Relaxed structures: R-3 MgPSe3(0001) on R-3m Sb2Te3(0001)

4 cells of MgPSe3(0001) on 9 of Sb2Te3(0001), with [11-20] along [1-210]; the film is strained by +0.5% and +0.5% in the plane and +0.0% along its normal. The learned potential PET-MAD placed the film on the substrate, for up to three pairs of terminations. DFT then relaxed up to 6 Å on each side of the interface, with the rest of the substrate held and the rest of the film rigid, and the same atoms of each slab alone.

The interface (24 Mg, 24 P, 54 Sb, 72 Se and 81 Te atoms), relaxed in r2SCAN+rVV10:
255
Lattice="12.8462 0 0 -6.4231 11.1251 0 0 0 61.44" pbc="T T F"
Te 0.005 0 6.51
Te 4.287 0 6.51
Te 8.569 0 6.51
Te -2.136 3.709 6.51
Te 2.146 3.709 6.51
Te 6.428 3.709 6.51
Te -4.277 7.417 6.51
Te 0.005 7.417 6.51
Te 4.287 7.417 6.51
Sb 2.145 1.239 8.202
Sb 6.427 1.239 8.202
Sb 10.709 1.239 8.202
Sb 0.004 4.948 8.202
Sb 4.286 4.948 8.202
Sb 8.568 4.948 8.202
Sb -2.137 8.656 8.202
Sb 2.145 8.656 8.202
Sb 6.427 8.656 8.202
Te 0.002 2.474 10.174
Te 4.284 2.474 10.174
Te 8.566 2.474 10.174
Te -2.139 6.183 10.174
Te 2.143 6.183 10.174
Te 6.425 6.183 10.174
Te -4.28 9.891 10.174
Te 0.002 9.891 10.174
Te 4.284 9.891 10.174
Sb 0 0 12.141
Sb 4.282 0 12.141
Sb 8.564 0 12.141
Sb -2.141 3.708 12.141
Sb 2.141 3.708 12.141
Sb 6.423 3.708 12.141
Sb -4.282 7.417 12.141
Sb 0 7.417 12.141
Sb 4.282 7.417 12.141
Te 2.141 1.236 13.842
Te 6.423 1.236 13.842
Te 10.705 1.236 13.842
Te 0 4.944 13.842
Te 4.282 4.944 13.842
Te 8.564 4.944 13.842
Te -2.141 8.653 13.842
Te 2.141 8.653 13.842
Te 6.423 8.653 13.842
Te 0 2.472 16.871
Te 4.282 2.472 16.871
Te 8.564 2.472 16.871
Te -2.141 6.181 16.871
Te 2.141 6.181 16.871
Te 6.423 6.181 16.871
Te -4.282 9.889 16.871
Te 0 9.889 16.871
Te 4.282 9.889 16.871
Sb 0 0 18.573
Sb 4.282 0 18.573
Sb 8.564 0 18.573
Sb -2.141 3.708 18.573
Sb 2.141 3.708 18.573
Sb 6.423 3.708 18.573
Sb -4.282 7.417 18.573
Sb 0 7.417 18.573
Sb 4.282 7.417 18.573
Te 2.141 1.236 20.546
Te 6.423 1.236 20.546
Te 10.705 1.236 20.546
Te 0 4.944 20.546
Te 4.282 4.944 20.546
Te 8.564 4.944 20.546
Te -2.141 8.653 20.546
Te 2.141 8.653 20.546
Te 6.423 8.653 20.546
Sb 0 2.472 22.52
Sb 4.282 2.472 22.52
Sb 8.564 2.472 22.52
Sb -2.141 6.181 22.52
Sb 2.141 6.181 22.52
Sb 6.423 6.181 22.52
Sb -4.282 9.889 22.52
Sb 0 9.889 22.52
Sb 4.282 9.889 22.52
Te 0 0 24.221
Te 4.282 0 24.221
Te 8.564 0 24.221
Te -2.141 3.708 24.221
Te 2.141 3.708 24.221
Te 6.423 3.708 24.221
Te -4.282 7.417 24.221
Te 0 7.417 24.221
Te 4.282 7.417 24.221
Te 2.141 1.236 27.25
Te 6.423 1.236 27.25
Te 10.705 1.236 27.25
Te 0 4.944 27.25
Te 4.282 4.944 27.25
Te 8.564 4.944 27.25
Te -2.141 8.653 27.25
Te 2.141 8.653 27.25
Te 6.423 8.653 27.25
Sb 0 2.472 28.951
Sb 4.282 2.472 28.951
Sb 8.564 2.472 28.951
Sb -2.141 6.181 28.951
Sb 2.141 6.181 28.951
Sb 6.423 6.181 28.951
Sb -4.282 9.889 28.951
Sb 0 9.889 28.951
Sb 4.282 9.889 28.951
Te -0.006 0.013 30.927
Te 2.147 3.706 30.922
Te 6.417 3.722 30.926
Te 10.689 3.706 30.924
Te -4.277 7.412 30.923
Te -0.004 7.428 30.929
Te 4.267 7.413 30.921
Te -2.157 11.124 30.923
Te 2.147 11.122 30.922
Sb 2.129 1.239 32.901
Sb 6.417 1.238 32.89
Sb 10.699 1.24 32.907
Sb -0.009 4.946 32.894
Sb 4.276 4.949 32.904
Sb 8.554 4.947 32.903
Sb -2.147 8.656 32.891
Sb 2.132 8.656 32.901
Sb 6.415 8.655 32.892
Te -0.009 2.496 34.597
Te 4.306 2.46 34.58
Te 8.528 2.46 34.587
Te -2.119 6.173 34.577
Te 2.104 6.174 34.586
Te 6.415 6.21 34.596
Te -4.316 9.88 34.578
Te -0.008 9.914 34.585
Te 4.307 9.88 34.583
Se 0.09 0.895 38.112
Se 6.491 0.905 38.125
Se 9.741 2.821 38.132
Se 6.461 4.619 38.141
Se 0.035 4.674 38.12
Se 3.316 6.477 38.149
Se 0.089 8.355 38.147
Se 6.529 8.374 38.112
Se 3.233 10.217 38.129
Se 3.272 2.822 38.165
Se -3.161 6.478 38.172
Se -3.143 10.221 38.165
P 4.353 4.64 38.749
P -2.07 4.657 38.74
P -5.268 10.202 38.73
P 1.124 10.202 38.735
Mg 10.78 0.935 39.84
Mg 1.125 2.799 39.834
Mg 7.566 2.778 39.833
Mg 4.364 8.358 39.828
Mg 4.35 0.944 39.871
Mg 1.149 6.501 39.86
Mg 7.553 6.489 39.863
Mg -2.07 8.351 39.856
P -5.282 10.206 40.949
P -2.069 4.647 40.958
P 4.355 4.644 40.967
P 1.136 10.206 40.954
Se 8.612 0.917 41.546
Se -1.002 2.817 41.548
Se 5.447 10.196 41.541
Se 2.175 0.921 41.556
Se 5.423 2.82 41.566
Se 2.239 4.637 41.562
Se 8.664 4.622 41.559
Se -1.019 6.477 41.567
Se 5.402 6.483 41.561
Se -4.225 8.381 41.563
Se 2.213 8.387 41.552
Se -0.973 10.198 41.568
Se 0.042 0.94 44.87
Se 6.465 0.94 44.87
Se 3.289 2.762 44.871
Se 9.712 2.762 44.871
Se 0.09 4.665 44.875
Se 6.513 4.665 44.875
Se -3.169 6.503 44.87
Se 3.254 6.503 44.87
Se 0.078 8.324 44.871
Se 6.501 8.324 44.871
Se -3.121 10.228 44.875
Se 3.302 10.228 44.875
P 4.353 0.937 45.473
P 10.776 0.937 45.473
P 1.141 6.499 45.473
P 7.564 6.499 45.473
Mg 1.141 2.787 46.588
Mg 7.564 2.787 46.588
Mg -2.072 4.642 46.571
Mg 4.351 4.642 46.571
Mg -2.07 8.35 46.588
Mg 4.353 8.35 46.588
Mg -5.284 10.205 46.571
Mg 1.139 10.205 46.571
P 4.354 0.937 47.689
P 10.777 0.937 47.689
P 1.142 6.5 47.689
P 7.565 6.5 47.689
Se 2.24 0.927 48.288
Se 8.663 0.927 48.288
Se -1.015 2.771 48.289
Se 5.408 2.771 48.289
Se 2.198 4.669 48.288
Se 8.621 4.669 48.288
Se -0.972 6.49 48.288
Se 5.452 6.49 48.288
Se -4.227 8.333 48.289
Se 2.196 8.333 48.289
Se -1.013 10.232 48.288
Se 5.41 10.232 48.288
Se 0.091 0.955 51.567
Se 6.514 0.955 51.567
Se 3.253 2.803 51.567
Se 9.676 2.803 51.567
Se 0.075 4.615 51.569
Se 6.499 4.615 51.569
Se -3.121 6.518 51.567
Se 3.302 6.518 51.567
Se 0.042 8.366 51.567
Se 6.465 8.366 51.567
Se -3.136 10.178 51.569
Se 3.287 10.178 51.569
P 1.14 2.789 52.169
P 7.563 2.789 52.169
P -2.072 8.352 52.169
P 4.351 8.352 52.169
Mg 4.349 0.936 53.261
Mg 10.772 0.936 53.261
Mg -2.072 4.646 53.279
Mg 4.351 4.646 53.279
Mg 1.137 6.498 53.261
Mg 7.56 6.498 53.261
Mg -5.284 10.208 53.279
Mg 1.139 10.208 53.279
P 1.137 2.786 54.383
P 7.56 2.786 54.383
P -2.075 8.348 54.383
P 4.348 8.348 54.383
Se 2.199 0.96 54.982
Se 8.622 0.96 54.982
Se -0.977 2.78 54.982
Se 5.446 2.78 54.982
Se 2.192 4.619 54.977
Se 8.615 4.619 54.977
Se -1.012 6.522 54.982
Se 5.411 6.522 54.982
Se -4.189 8.343 54.982
Se 2.235 8.343 54.982
Se -1.02 10.182 54.977
Se 5.403 10.182 54.977

The strained slab of R-3 MgPSe3(0001) alone (24 Mg, 24 P and 72 Se atoms), relaxed in r2SCAN+rVV10:
120
Lattice="12.8462 0 0 -6.4231 11.1251 0 0 0 30.24" pbc="T T F"
Se 0.084 0.904 6.718
Se 6.507 0.905 6.718
Se 3.301 2.807 6.72
Se 9.725 2.805 6.718
Se 0.043 4.642 6.718
Se 6.467 4.643 6.718
Se -3.128 6.467 6.719
Se 3.295 6.467 6.719
Se 0.09 8.368 6.72
Se 6.512 8.369 6.72
Se -3.167 10.205 6.719
Se 3.256 10.206 6.718
P -2.07 4.638 7.317
P 4.354 4.639 7.317
P -5.281 10.201 7.316
P 1.142 10.201 7.316
Mg 4.355 0.932 8.434
Mg 10.779 0.932 8.434
Mg 1.142 2.787 8.424
Mg 7.566 2.787 8.423
Mg 1.143 6.494 8.434
Mg 7.567 6.495 8.434
Mg -2.069 8.349 8.424
Mg 4.354 8.351 8.424
P -2.067 4.639 9.53
P 4.357 4.64 9.529
P -5.279 10.202 9.53
P 1.145 10.203 9.529
Se 2.192 0.912 10.131
Se 8.617 0.913 10.132
Se -1.004 2.815 10.133
Se 5.419 2.815 10.133
Se 2.244 4.631 10.131
Se 8.666 4.632 10.132
Se -1.019 6.474 10.132
Se 5.404 6.476 10.131
Se -4.215 8.378 10.132
Se 2.207 8.378 10.132
Se -0.968 10.195 10.131
Se 5.455 10.195 10.133
Se 0.045 0.933 13.411
Se 6.468 0.933 13.411
Se 3.291 2.754 13.411
Se 9.714 2.754 13.411
Se 0.093 4.658 13.415
Se 6.516 4.658 13.415
Se -3.167 6.495 13.411
Se 3.256 6.495 13.411
Se 0.08 8.317 13.411
Se 6.503 8.317 13.411
Se -3.119 10.22 13.415
Se 3.304 10.22 13.415
P 4.355 0.929 14.013
P 10.778 0.929 14.013
P 1.144 6.492 14.013
P 7.567 6.492 14.013
Mg 1.144 2.78 15.129
Mg 7.567 2.78 15.129
Mg -2.07 4.635 15.112
Mg 4.353 4.635 15.112
Mg -2.068 8.342 15.129
Mg 4.355 8.342 15.129
Mg -5.281 10.197 15.112
Mg 1.142 10.197 15.112
P 4.356 0.93 16.23
P 10.779 0.93 16.23
P 1.145 6.492 16.23
P 7.568 6.492 16.23
Se 2.242 0.919 16.829
Se 8.665 0.919 16.829
Se -1.013 2.763 16.829
Se 5.41 2.763 16.829
Se 2.201 4.662 16.829
Se 8.624 4.662 16.829
Se -0.969 6.482 16.829
Se 5.454 6.482 16.829
Se -4.224 8.326 16.829
Se 2.199 8.326 16.829
Se -1.011 10.224 16.829
Se 5.412 10.224 16.829
Se 0.093 0.947 20.108
Se 6.516 0.947 20.108
Se 3.255 2.796 20.108
Se 9.679 2.796 20.108
Se 0.078 4.608 20.109
Se 6.501 4.608 20.109
Se -3.119 6.51 20.108
Se 3.305 6.51 20.108
Se 0.044 8.358 20.108
Se 6.467 8.358 20.108
Se -3.134 10.17 20.109
Se 3.289 10.17 20.109
P 1.142 2.782 20.71
P 7.565 2.782 20.71
P -2.069 8.344 20.71
P 4.354 8.344 20.71
Mg 4.351 0.928 21.802
Mg 10.774 0.928 21.802
Mg -2.07 4.638 21.82
Mg 4.353 4.638 21.82
Mg 1.14 6.491 21.802
Mg 7.563 6.491 21.802
Mg -5.281 10.201 21.82
Mg 1.142 10.201 21.82
P 1.139 2.778 22.923
P 7.562 2.778 22.923
P -2.073 8.341 22.923
P 4.35 8.341 22.923
Se 2.202 0.952 23.522
Se 8.625 0.952 23.522
Se -0.975 2.773 23.522
Se 5.448 2.773 23.522
Se 2.194 4.612 23.518
Se 8.617 4.612 23.518
Se -1.01 6.515 23.522
Se 5.413 6.515 23.522
Se -4.186 8.335 23.522
Se 2.237 8.335 23.522
Se -1.017 10.174 23.518
Se 5.406 10.174 23.518
